Relaxed structures: Sn3Zn on amorphous Al2O3

The learned potential PET-MAD made the oxide and the electrode by melting and quenching. DFT then relaxed the atoms toward forces of 0.1 eV/Å.

A periodic stack of oxide and electrode (Al58O87Sn38Zn12), relaxed in r2SCAN:
195
Lattice="10.5 0 0 0 10.5 0 0 0 28.5682" pbc="T T T"
O 9.064 2.16 0.158
O 0.983 6.48 0.303
Al 1.754 2.809 0.409
O 6.6 6.476 0.378
O 9.016 8.103 0.396
O 4.551 9.992 0.384
O 9.216 5.579 0.501
Al 8.614 9.91 0.484
O 3.546 2.335 0.632
Al 4.871 1.123 0.695
O 1.982 9.233 1.029
O 0.353 3.751 1.088
Al 5.291 5.536 1.078
Al 7.622 7.529 1.299
O 1.135 1.268 1.385
O 3.681 6.153 1.402
O 7.122 9.151 1.521
Al 0.14 5.417 1.665
Al 9.361 2.089 1.912
O 8.752 0.393 1.997
O 6.009 1.204 2.045
O 8.02 3.221 2.465
O 5.975 4.797 2.478
Al 2.208 9.279 2.748
Al 7.095 10.368 2.776
O 1.327 6 2.876
O 7.582 6.795 2.906
Al 3.013 6.29 3.006
Al 7.87 4.937 3.064
Al 1.187 1.073 3.166
Al 6.621 2.39 3.201
O 9.609 5.292 3.273
O 2.895 0.303 3.371
O 10.392 2.276 3.369
O 0.61 9.821 3.443
O 2.965 7.941 3.669
O 3.549 4.971 4.015
O 6.269 9.217 4.074
O 7.381 1.072 4.159
O 5.29 2.937 4.211
Al 5.37 4.736 4.162
Al 6.804 7.525 4.299
Al 0.338 5.933 4.369
O 7.234 4.527 4.69
O 5.475 6.45 4.779
O 1.605 1.741 5.013
Al 0.239 2.851 5.006
Al 0.31 9.273 5.094
Al 2.84 0.535 5.153
O 0.658 7.497 5.159
O 1.017 4.493 5.272
Al 2.666 7.992 5.515
Al 2.805 4.697 5.639
Al 5.549 9.824 5.631
O 4.483 0.768 5.747
O 7.815 7.59 5.723
Al 8.026 1.102 5.807
O 9.215 2.537 5.836
O 1.964 9.607 5.755
Al 5.106 2.456 5.916
O 9.425 10.054 5.855
O 4.409 8.539 6.077
Al 7.932 3.791 6.173
O 3.08 6.386 6.235
O 3.939 3.645 6.379
Al 4.838 6.838 6.435
O 6.794 2.43 6.467
O 7.009 10.221 6.562
Al 8.287 8.995 6.72
O 8.509 5.05 7.141
Al 7.704 6.541 7.323
O 5.996 6.449 7.581
O 8.53 7.943 8.07
Sn 1.686 9.562 9.281
Sn 0.62 1.985 9.738
Sn 8.067 1.885 9.789
Zn 2.298 6.354 10.066
Zn 8.494 8.06 10.072
Sn 10.336 4.952 10.267
Sn 5.165 2.633 10.36
Sn 6.676 9.883 10.545
Sn 4.825 5.673 10.704
Zn 9.756 10.222 10.849
Sn 4.099 8.618 11.047
Sn 3.083 0.92 11.233
Sn 0.42 7.815 11.33
Sn 7.677 5.888 11.364
Sn 2.383 3.975 11.564
Zn 9.599 1.84 12.277
Sn 7.202 3.091 12.469
Sn 6.511 9.895 13.467
Sn 4.398 5.991 13.825
Sn 0.609 3.397 13.983
Sn 8.12 7.326 13.957
Sn 9.49 10.113 14.02
Sn 2.215 0.81 14.15
Sn 1.374 8.377 14.09
Zn 4.03 8.869 14.063
Zn 3.349 3.523 14.787
Sn 6.25 4.094 15.101
Sn 4.973 1.221 15.252
Sn 9.134 5.057 15.376
Sn 1.769 5.783 15.363
Zn 5.867 7.671 15.408
Sn 0.018 0.77 16.71
Zn 4.512 9.407 16.795
Sn 7.379 9.986 16.825
Zn 2.713 0.755 17.145
Zn 4.547 6.972 17.849
Zn 7.178 7.252 17.792
Sn 10.016 8.411 17.836
Sn 3.414 3.237 17.908
Sn 8.444 2.496 18.091
Zn 0.693 3.303 18.145
Sn 6.077 4.688 18.217
Sn 9.303 5.494 18.33
Sn 2.148 5.833 18.544
Sn 2.436 8.98 18.54
Sn 5.742 1.5 19.387
Sn 5.794 8.975 19.444
Sn 8.825 10.291 19.658
Sn 2.766 1.072 20.032
Sn 0.005 1.904 20.507
O 2.346 5.805 21
O 5.175 4.628 21.161
O 9.997 7.144 21.19
O 6.252 1.502 21.482
Al 0.928 6.446 21.831
O 7.854 3.821 21.866
Al 6.674 5.121 21.864
Al 3.731 5.234 21.904
O 7.099 6.822 21.866
Al 8.716 7.67 22.2
O 8.122 9.307 22.17
Al 7.023 0.113 22.327
Al 9.563 3.677 22.385
O 0.344 4.925 22.683
Al 5.807 7.872 22.693
Al 6.493 2.717 22.8
O 4.315 6.782 22.811
O 5.543 9.673 22.968
O 1.544 7.439 23.204
O 3.067 4.227 23.335
O 7.571 1.36 23.512
O 6.23 4.465 23.586
O 5.046 2.025 23.917
O 9.243 7.275 23.897
Al 4.694 0.207 24.099
O 9.523 3.236 24.058
Al 1.364 4.507 24.086
Al 3.029 6.897 24.152
O 6.543 7.422 24.268
Al 3.331 2.677 24.441
O 3.017 0.624 24.5
Al 5.973 5.78 24.704
Al 0.353 7.342 24.729
Al 8.603 1.994 24.771
O 1.627 2.973 24.923
O 1.593 5.99 25.076
O 3.415 8.459 25.073
Al 8.12 7.396 25.311
O 0.633 9.122 25.258
O 4.367 6.108 25.355
Al 2.276 9.79 25.438
O 5.544 0.192 25.673
O 9.876 1.117 25.654
O 8.195 9.181 25.802
Al 5.613 1.951 25.913
O 7.345 2.268 25.987
O 4.151 2.955 26.041
O 7.206 5.886 26.025
Al 0.478 2.508 26.184
Al 9.791 9.912 26.176
O 9.749 7.12 26.34
Al 4.434 7.585 26.29
Al 6.683 9.712 26.633
O 10.186 3.896 26.788
O 5.845 8.261 26.913
O 2.352 9.971 27.192
O 1.344 1.813 27.554
Al 6.796 5.309 27.599
O 3.353 7.415 27.69
Al 7.501 2.081 27.814
Al 4.099 3.359 27.779
O 7.487 0.211 27.864
O 5.627 2.04 27.854
O 10.124 10.068 27.929
O 7.614 3.886 28.021
O 2.563 4.291 28.113
O 5.123 4.778 28.058
Al 9.961 6.914 28.059
Al 9.404 3.9 28.304
Al 1.19 0.208 28.447
Al 3.266 9.057 28.401
Al 2.603 6.003 28.451

A periodic stack of oxide and electrode (Al58O87Sn38Zn12), relaxed in r2SCAN:
195
Lattice="10.5 0 0 0 10.5 0 0 0 28.2682" pbc="T T T"
O 9.688 0.617 0.086
O 2.164 1.465 0.337
O 6.91 2.122 0.342
O 6.605 7.207 0.554
O 1.969 9.51 0.638
Al 1.953 7.631 0.748
Al 8.034 0.853 0.905
O 3.873 7.696 0.974
Al 0.09 9.628 0.968
O 4.892 3.331 1.106
Al 6.717 3.819 1.177
O 0.066 2.824 1.274
Al 1.185 4.315 1.335
O 2.029 6.012 1.536
Al 2.201 0.469 1.746
O 0.339 7.957 1.7
O 10.139 5.055 2.009
O 6.422 5.256 2.329
Al 6.968 6.913 2.302
O 0.631 0.132 2.48
O 8.423 0.316 2.486
Al 3.926 3.013 2.544
O 7.75 3.286 2.503
Al 9.48 3.471 2.502
O 2.413 3.907 2.708
Al 10.25 6.655 2.717
Al 4.262 7.907 2.678
O 3.469 1.261 2.781
O 8.54 7.036 3.116
O 5.964 8.176 3.075
Al 2.437 5.619 3.196
Al 9.771 0.648 3.521
O 3.9 6.451 3.637
O 3.405 9.156 3.578
O 9.844 2.416 3.89
O 4.957 3.464 3.915
Al 6.808 4.229 3.906
O 0.993 6.249 3.965
Al 3.96 0.275 4.144
O 5.686 0.157 4.619
O 8.742 4.814 4.564
Al 6.176 8.931 4.739
O 6.513 5.853 4.865
Al 8.223 6.529 4.909
O 7.239 2.9 5.139
O 9.685 10.341 5.096
Al 4.846 6.305 5.226
Al 9.003 3.228 5.26
O 7.641 8.303 5.386
O 2.531 2.627 5.53
Al 4.078 3.474 5.51
Al 3.12 8.706 5.482
O 4.817 8.072 5.587
O 3.087 10.475 5.659
Al 6.374 1.488 5.769
Al 0.84 6.369 5.768
O 9.729 7.144 5.755
Al 9.24 8.826 5.999
O 4.03 5.079 6.052
O 1.985 7.633 6.063
O 4.827 2.094 6.373
O 0.796 4.769 6.392
O 9.954 2.375 6.515
Al 1.157 3.113 6.602
O 7.558 0.736 6.704
Al 9.271 0.729 6.731
Al 3.234 1.3 6.886
O 9.627 9.675 7.489
O 1.927 2.085 7.831
Sn 4.135 10.289 9.065
Sn 8.047 6.696 9.412
Zn 9.378 9.281 9.432
Sn 1.647 8.614 9.579
Sn 6.725 3.68 9.707
Sn 1.17 5.658 9.759
Sn 5.069 7.521 9.818
Sn 6.896 0.738 9.885
Sn 3.953 4.72 9.916
Sn 2.317 2.239 9.973
Zn 9.333 4.394 10.054
Sn 9.877 1.725 10.398
Zn 7.499 8.865 11.016
Zn 2.959 10.488 11.524
Zn 0.304 9.679 11.712
Zn 2.713 7.704 11.983
Sn 8.41 6.1 12.469
Sn 5.748 0.621 12.709
Zn 9.424 3.344 12.813
Sn 0.976 5.202 12.803
Sn 6.538 3.844 12.886
Sn 3.932 5.197 12.905
Sn 5.588 7.873 12.881
Sn 0.597 1.289 13.511
Sn 8.805 8.94 13.471
Sn 3.433 2.213 13.582
Zn 0.892 7.921 13.744
Sn 3.271 9.458 14.096
Sn 8.065 1.312 14.244
Sn 9.733 5.101 15.382
Sn 6.609 5.028 15.845
Sn 4.043 6.541 15.998
Zn 10.154 7.812 15.999
Sn 7.404 8.011 16.019
Sn 1.914 4.592 16.469
Sn 4.392 2.729 16.58
Sn 0.821 10.365 16.632
Sn 4.808 9.429 16.71
Sn 7.111 1.186 17.01
Zn 8.476 3.501 17.381
Sn 1.732 7.584 17.774
Sn 0.421 2.566 17.897
Sn 8.883 9.625 18.141
Zn 9.353 6.271 18.235
Sn 3.062 0.68 18.327
Sn 6.894 5.049 18.858
Sn 4.594 7.302 18.974
Sn 3.993 4.391 19.252
Zn 7.383 7.709 19.293
Sn 1.063 5.179 19.408
Al 3.107 0.22 21.083
O 4.438 1.518 21.258
O 7.553 8.116 21.276
O 7.36 0.606 21.376
O 1.983 9.449 21.434
O 9.78 3.07 21.642
O 9.776 0.31 21.714
O 2.039 1.693 21.743
O 4.451 4.129 21.691
Al 8.723 1.726 21.887
Al 8.409 9.568 21.88
O 4.612 9.672 21.878
Al 5.702 0.589 22.003
Al 3.483 2.731 22.136
Al 0.547 9.727 22.269
Al 0.827 2.829 22.371
Al 7.157 6.83 22.364
O 5.334 6.855 22.408
O 9.84 8.466 22.599
O 7.082 5 22.674
O 2.046 4.063 22.753
Al 5.279 5.126 22.754
Al 4.44 8.304 22.922
O 8.153 2.239 23.549
O 7.992 9.802 23.629
O 5.881 1.103 23.662
Al 8.01 3.994 23.846
O 3.752 2.597 23.972
O 7.756 7.166 23.971
O 3.031 8.251 24.044
O 0.873 10.139 24.031
O 0.489 2.412 24.136
Al 3.011 4.174 24.203
Al 9.052 8.399 24.221
O 4.567 5.071 24.416
O 5.396 8.654 24.416
Al 7.509 0.779 24.522
O 9.415 4.627 24.723
Al 1.536 8.72 24.836
Al 0.234 0.933 25.04
Al 4.878 1.66 25.038
O 0.054 7.816 25.146
Al 0.328 3.765 25.242
Al 6.693 7.833 25.235
O 7.098 4.119 25.413
O 1.885 4.64 25.483
Al 3.985 9.122 25.454
O 3.81 0.392 25.648
O 9.102 0.54 25.602
O 6.399 0.804 25.981
Al 5.45 4.754 25.988
O 8.082 8.612 25.974
O 2.378 9.116 26.34
O 4.889 3.041 26.436
O 6.301 6.467 26.351
O 1.188 1.171 26.475
Al 8.588 4.334 26.476
O 9.984 3.238 26.755
Al 10.382 7.316 26.83
O 5.087 8.683 26.895
O 9.14 6.082 27.019
Al 8.819 9.94 27.011
Al 2.396 5.27 27.11
Al 2.655 0.311 27.174
O 4.133 5.703 27.17
Al 5.876 10.24 27.29
O 1.469 6.785 27.438
Al 7.537 6.348 27.636
O 10 8.778 27.71
Al 0.578 2.192 27.927
Al 4.96 7.187 27.878
Al 5.196 2.236 28.003
O 1.729 3.956 27.999
O 7.399 4.614 27.975
O 4.548 0.603 28.083
O 7.39 10.033 28.144

A periodic stack of oxide and electrode (Al58O87Sn38Zn12), relaxed in r2SCAN:
195
Lattice="10.5 0 0 0 10.5 0 0 0 28.5876" pbc="T T T"
O 8.305 8.591 0.096
O 6.154 0.319 0.272
O 0.689 1.272 0.405
O 8.23 2.285 0.543
O 5.686 7.666 0.496
Al 6.487 6.121 0.562
Al 6.634 9.12 0.67
Al 9.428 7.371 0.751
Al 2.348 1.532 1.14
Al 9.765 1.907 1.236
Al 3.52 6.363 1.226
O 5.002 5.226 1.263
Al 1.939 8.965 1.481
O 7.993 6.514 1.592
Al 7.088 1.147 1.684
O 0.448 7.911 1.682
O 3.034 2.969 1.903
O 5.951 2.396 2.147
O 2.233 0.107 2.238
Al 4.769 3.624 2.197
O 2.246 5.483 2.237
O 3.214 7.91 2.219
O 6.85 9.82 2.337
O 8.875 0.916 2.485
O 0.035 2.836 2.571
Al 1.065 6.629 2.887
O 10.041 5.805 3.084
Al 2.411 3.844 3.342
Al 8.338 6.248 3.274
O 4.139 4.339 3.723
Al 9.954 1.422 3.762
Al 9.948 4.118 3.825
Al 6.769 9.156 3.942
Al 2.253 0.445 3.996
O 8.078 4.651 4.008
Al 3.527 7.96 4.066
O 8.019 7.747 4.162
O 5.379 8.107 4.224
O 2.62 2.128 4.312
O 1.629 7.555 4.271
O 0.539 0.235 4.511
O 1.138 4.416 4.482
O 3.247 9.668 4.639
O 9.647 2.675 4.878
O 6.775 10.467 5.219
Al 4.384 4.912 5.373
O 3.797 6.649 5.373
O 5.249 2.679 5.617
Al 7.539 4.663 5.75
Al 3.561 2.342 5.852
O 5.982 5.539 5.853
Al 5.401 7.348 5.921
Al 8.491 7.511 5.916
Al 1.07 7.642 5.961
O 9.939 8.462 6.006
Al 6.56 1.703 6.178
Al 0.16 10.095 6.229
O 3.103 4.027 6.278
Al 1.403 4.542 6.261
O 8.738 5.837 6.261
O 7.762 3.027 6.476
Al 3.277 9.818 6.466
O 6.99 8.07 6.594
Al 9.515 2.512 6.661
O 1.657 9.165 6.696
O 3.152 0.975 6.762
O 1.082 6.16 6.78
O 4.707 8.877 6.804
O 9.745 0.831 6.926
Al 6.307 9.678 6.86
O 0.167 3.709 7.179
O 6.418 0.713 7.609
Zn 10.066 5.538 8.116
Sn 7.251 3.438 9.815
Sn 4.171 4.338 9.841
Sn 8.362 6.348 9.917
Sn 2.124 6.785 9.906
Sn 6.477 0.496 10.023
Sn 5.452 7.22 9.998
Zn 8.311 9.077 10.182
Sn 3.561 0.652 10.425
Sn 0.755 9.473 10.564
Sn 9.378 1.382 10.766
Sn 1.542 2.91 10.982
Zn 3.465 8.639 11.67
Sn 0.152 5.622 11.766
Sn 5.073 2.748 12.396
Sn 3.947 5.87 12.406
Zn 9.444 8.187 12.355
Sn 8.181 4.047 12.462
Sn 6.64 8.47 12.546
Zn 4.915 10.454 12.818
Zn 0.555 0.318 12.944
Sn 2.333 2.52 13.901
Sn 6.569 5.893 14.085
Sn 8.924 1.801 14.253
Sn 2.61 9.058 14.337
Sn 0.516 6.648 14.49
Sn 6.174 0.923 14.978
Sn 9.532 9.255 14.959
Zn 0.763 0.907 15.592
Sn 5.301 3.791 15.74
Sn 2.466 4.834 15.66
Sn 4.171 7.3 16.1
Sn 3.467 0.897 16.219
Sn 8.724 6.013 16.19
Sn 6.841 8.761 16.195
Sn 9.433 3.076 16.885
Sn 10.062 9.895 17.993
Sn 2.02 8.283 18.219
Zn 0.968 1.609 18.34
Sn 1.254 4.378 18.327
Sn 5.602 3.748 18.605
Zn 5.204 0.758 18.672
Zn 3.265 2.42 18.687
Sn 9.908 6.717 18.783
Sn 7.798 1.967 18.874
Sn 3.676 6.111 19.003
Zn 4.691 8.765 18.952
Sn 7.308 9.426 19.009
Sn 6.843 6.344 19.407
Zn 2.756 0.034 19.479
O 10.098 9.123 21.504
Al 8.449 10.046 21.497
Al 8.168 2.239 21.58
O 2.324 9.951 21.595
O 9.518 0.969 21.738
O 6.712 6.257 21.721
O 3.068 6.781 21.683
O 4.606 1.527 21.913
O 6.837 3.551 21.858
Al 0.628 0.095 22.005
O 7.126 0.716 21.976
O 1.283 1.973 21.984
O 5.054 8.957 21.976
O 3.567 3.76 22.126
Al 3.241 8.491 22.115
Al 2.965 2.001 22.339
O 9.159 3.576 22.342
Al 5.553 0.133 22.436
Al 5.257 3.159 22.359
Al 6.345 7.782 22.489
Al 7.822 4.975 22.573
Al 2.839 5.327 22.608
O 9.252 6.156 22.639
Al 9.498 7.892 22.567
O 7.887 8.668 22.611
Al 0.287 3.198 22.799
O 1.146 4.819 23.017
O 0.745 10.285 23.799
Al 0.01 5.91 23.877
O 0.211 7.671 23.881
O 3.006 8.286 23.892
O 2.927 1.542 24.078
O 5.314 3.095 24.135
O 5.337 0.179 24.167
O 3.639 5.576 24.188
O 5.84 7.63 24.205
O 7.389 5.182 24.283
O 0.339 2.617 24.486
Al 1.419 8.745 24.647
Al 1.385 1.068 24.829
Al 4.496 1.681 24.945
Al 4.172 7.19 24.87
Al 4.676 4.439 25.157
Al 6.801 6.481 25.232
O 10.304 5.288 25.514
Al 5.442 9.711 25.676
O 3.772 3.181 25.994
Al 0.143 3.517 26.02
O 5.296 5.878 25.973
O 1.899 9.941 25.971
O 1.694 7.381 26.088
O 8.208 7.09 26.2
O 4.265 8.433 26.216
O 4.688 0.659 26.407
O 6.964 9.477 26.386
O 1.21 1.78 26.555
O 9.125 3.679 26.923
Al 8.973 5.572 26.859
Al 8.455 8.845 26.875
O 9.903 9.798 26.936
Al 2.563 2.842 27.139
Al 2.721 8.477 27.067
O 1.496 4.274 27.157
Al 1.333 6.093 27.283
Al 0.867 0.09 27.401
O 6.089 2.816 27.483
Al 5.179 1.427 27.875
Al 7.639 3.374 27.86
O 7.483 5.178 28.007
O 10.164 6.347 28.046
O 3.396 1.79 28.331
O 2.685 6.8 28.3
O 2.03 9.479 28.401

A periodic stack of oxide and electrode (Al58O87Sn38Zn12), relaxed in r2SCAN:
195
Lattice="10.5 0 0 0 10.5 0 0 0 28.0663" pbc="T T T"
O 7.971 2.954 0.127
O 8.909 5.572 0.083
O 8.238 0.203 0.256
Al 4.878 4.981 0.456
O 5.32 3.207 0.663
O 5.893 6.343 0.731
Al 7.655 6.811 0.66
O 3.167 5.113 0.946
O 4.535 0.565 1.113
O 3.73 8.321 1.096
Al 2.087 7.409 1.238
O 0.644 6.17 1.311
Al 2.904 9.985 1.318
Al 0.756 1.9 1.372
Al 6.898 3.041 1.582
O 7.048 8.357 1.574
Al 8.504 0.463 1.934
O 1.569 3.328 1.857
Al 5.319 7.871 1.89
O 2.122 0.939 2.018
O 1.446 8.95 1.997
O 8.384 6.485 2.329
O 6.984 1.364 2.361
O 9.821 1.603 2.375
Al 2.106 4.931 2.485
O 9.229 9.542 2.596
Al 5.374 0.62 2.68
O 6.75 4.298 2.721
Al 10.058 6.088 2.736
O 2.564 6.66 2.848
Al 8.203 8.179 2.961
Al 2.719 2.325 3.112
O 5.276 9.409 3.05
O 5.218 6.827 3.425
O 3.275 4.007 3.527
Al 0.446 9.007 3.513
O 4.317 1.608 3.682
O 0.563 4.998 3.668
Al 6.449 5.541 3.911
O 9.906 7.528 3.854
Al 10.306 1.457 4.073
O 1.439 2.029 4.324
Al 3.352 7.152 4.346
O 7.471 8.265 4.602
Al 5.831 9.007 4.701
O 10.48 10.304 4.66
O 1.805 8.368 4.822
O 8.962 2.057 5.018
O 6.047 0.221 5.21
Al 3.864 4.376 5.16
O 7.833 5.703 5.165
O 5.512 4.892 5.303
Al 1.016 5.079 5.383
O 2.739 5.753 5.41
O 4.298 8.37 5.394
Al 4.682 1.555 5.516
Al 8.907 7.154 5.454
Al 7.418 1.297 5.816
O 3.146 0.535 5.932
O 6.22 2.558 5.983
O 3.51 2.913 6.038
Al 1.926 1.996 6.072
O 0.015 6.297 6.116
Al 2.926 9.322 6.055
O 0.828 3.588 6.271
Al 6.981 4.273 6.308
Al 0.822 7.828 6.415
O 9.692 8.54 6.447
Al 9.842 10.31 6.392
Al 9.783 2.717 6.58
O 0.395 1.241 6.828
O 8.337 0.418 6.944
O 8.44 3.636 7.075
O 1.944 8.721 7.346
Sn 4.665 0.484 8.923
Sn 6.658 5.285 8.995
Sn 3.51 6.413 9.146
Sn 1.625 3.805 9.728
Sn 1.774 0.855 10.055
Sn 4.753 3.368 10.137
Zn 0.196 6.084 10.086
Sn 5.581 8.519 10.157
Sn 7.18 1.254 10.299
Sn 8.897 3.71 10.382
Sn 8.347 7.266 10.401
Sn 1.719 8.248 10.642
Sn 9.508 10.063 10.565
Zn 5.261 5.969 11.389
Zn 3.798 10.252 11.55
Zn 10.436 1.955 12.059
Sn 2.522 5.512 12.057
Zn 2.619 2.519 12.289
Sn 6.398 9.79 12.814
Sn 5.561 2.359 12.883
Sn 8.193 3.999 13.25
Zn 0.667 8.152 13.266
Sn 8.387 7.305 13.408
Zn 9.579 10.306 13.47
Sn 5.835 5.855 14.081
Sn 3.141 10.359 14.218
Sn 0.018 5.372 14.492
Sn 1.087 2.271 14.668
Sn 2.617 6.944 14.852
Sn 3.62 3.947 15.131
Sn 8.434 1.869 15.187
Zn 0.715 9.676 15.36
Sn 5.298 8.563 15.455
Sn 5.381 1.473 15.806
Sn 8.22 9.368 15.834
Sn 9.237 6.144 17
Sn 6.388 5.429 17.082
Sn 1.45 2.316 17.834
Sn 2.022 7.018 17.827
Zn 10.207 8.621 17.794
Sn 8.978 2.956 17.919
Sn 2.101 10.001 17.873
Sn 3.271 4.438 18.244
Sn 5.069 0.018 18.399
Sn 5.702 2.913 18.515
Sn 5.043 7.542 18.475
Zn 0.432 4.888 18.66
Sn 7.763 9.126 18.797
Zn 10.037 0.353 18.958
Zn 7.628 1.195 19.506
O 9.909 5.666 20.344
O 0.148 0.355 21.014
O 3.035 0.292 21.248
Al 0.021 7.033 21.316
O 7.983 1.618 21.532
Al 9.248 4.517 21.477
O 1.477 8.123 21.489
Al 1.537 9.928 21.508
O 10.378 3.16 21.831
O 7.535 4.255 21.764
Al 9.685 1.475 21.892
O 5.115 2.752 21.992
O 9.267 7.952 22.046
Al 3.69 1.643 22.055
Al 6.846 2.705 22.302
O 1.128 5.792 22.267
O 2.767 3.157 22.438
O 6.483 7.092 22.363
Al 1.269 4.019 22.597
Al 2.325 7.054 22.799
O 3.69 5.768 22.934
Al 7.823 8.204 22.942
Al 4.317 4.088 23.002
O 3.764 8.21 23.007
O 9.231 5.355 23.09
Al 7.434 5.647 23.058
O 1.637 10.15 23.342
Al 5.009 6.946 23.36
O 7.281 9.693 23.549
O 4.168 0.795 23.643
O 9.604 0.949 23.632
O 5.957 4.846 23.651
Al 3.34 9.741 23.726
O 6.764 1.958 24.016
Al 7.925 0.595 24.246
O 0.887 4.297 24.285
Al 10.486 5.902 24.283
O 7.918 7.033 24.34
O 1.294 7.252 24.417
Al 0.548 0.407 24.483
Al 5.103 1.816 24.748
O 4.4 3.418 24.707
O 5.323 6.766 25.144
O 1.183 1.821 25.393
Al 5.292 4.906 25.422
O 3.258 9.144 25.409
Al 0.425 3.442 25.717
Al 7.019 6.923 25.812
O 9.839 5.695 25.905
Al 1.639 8.334 25.864
O 0.72 9.889 25.914
O 8.153 0.392 25.988
O 9.258 3.014 26.115
O 6.926 5.102 26.259
O 4.839 1.131 26.37
Al 4.259 9.872 26.682
Al 1.546 0.888 26.895
Al 8.405 4.376 26.944
O 4.223 4.76 26.861
O 5.801 9.243 26.927
O 1.067 4.395 27.113
O 7.866 7.803 27.132
Al 7.468 9.588 27.162
Al 8.839 1.588 27.251
O 1.425 7.364 27.365
Al 0.146 5.973 27.532
O 2.775 2.354 27.575
Al 2.688 4.121 27.599
O 2.724 10.245 27.606
O 0.139 1.426 27.864
Al 4.421 1.849 27.97
